Crystal record: Rb5AgSe3 (P-62m)

The formula and the starting structure were drawn at random, so another structure may well be more stable.

How was it computed?
Structure relaxed by PBE in the program VASP. Also run on that structure: the hybrid HSE06@PBE (GPAW) and r2SCAN (VASP). Relaxed separately: the machine-learned potential PET-OMat-S.

Computing times, on virtual CPUs of a shared server
Method | k-points | One run
PBE (VASP) | 3×3×5 | not given
r2SCAN (VASP) | 3×3×5 | not given
HSE06@PBE (GPAW) | 2×2×3 | 56 s on 4 CPUs
PET-OMat-S | n/a | under 1 s on 1 CPU
One run is the wall time to compute the 9-atom cell from scratch, at fixed geometry with those k-points, plus any analysis of its bands, orbitals and charges, which differs between methods.

A machine-learned potential finds that this structure, once disturbed, distorts and gains at least 55 meV per atom. In PBE, the valence edge lies off the points of symmetry and was only roughly located, which at times puts the hole mass 10% or more off.

Where are the atoms?
The crystal is hexagonal (P-62m). Its primitive cell in JSON:
{"lattice_angstrom": [[9.2913, 0.0, 0.0], [-4.6457, 8.0465, 0.0], [0.0, 0.0, 5.1294]], "species": ["Se", "Se", "Se", "Rb", "Rb", "Rb", "Rb", "Rb", "Ag"], "fractional": [[0.0, 0.2858, 0.0], [0.2858, 0.0, 0.0], [0.7142, 0.7142, 0.0], [0.7373, 0.0, 0.5], [0.0, 0.7373, 0.5], [0.2627, 0.2627, 0.5], [0.3333, 0.6667, 0.0], [0.6667, 0.3333, 0.0], [0.0, 0.0, 0.0]]}

What does the calculation predict?
Property | Method and value
Band gap (eV) | PBE gives 0.85, HSE06@PBE gives 1.67, r2SCAN gives 1.20
Formation energy (eV/atom) | PBE gives −0.842, PET-OMat-S gives −0.846
Volume per atom (Å³) | PBE gives 42.61, PET-OMat-S gives 42.65
Harmonic-mean electron mass (m_e) | PBE gives 0.261
Harmonic-mean hole mass (m_e) | PBE gives 2.68

In PBE the gap is indirect; the valence edge is mainly Se p and Ag d; the conduction edge is mainly Rb s and Se s.

What is known of its stability?
At 0 K, PET-OMat-S finds almost no stiffness against one strain.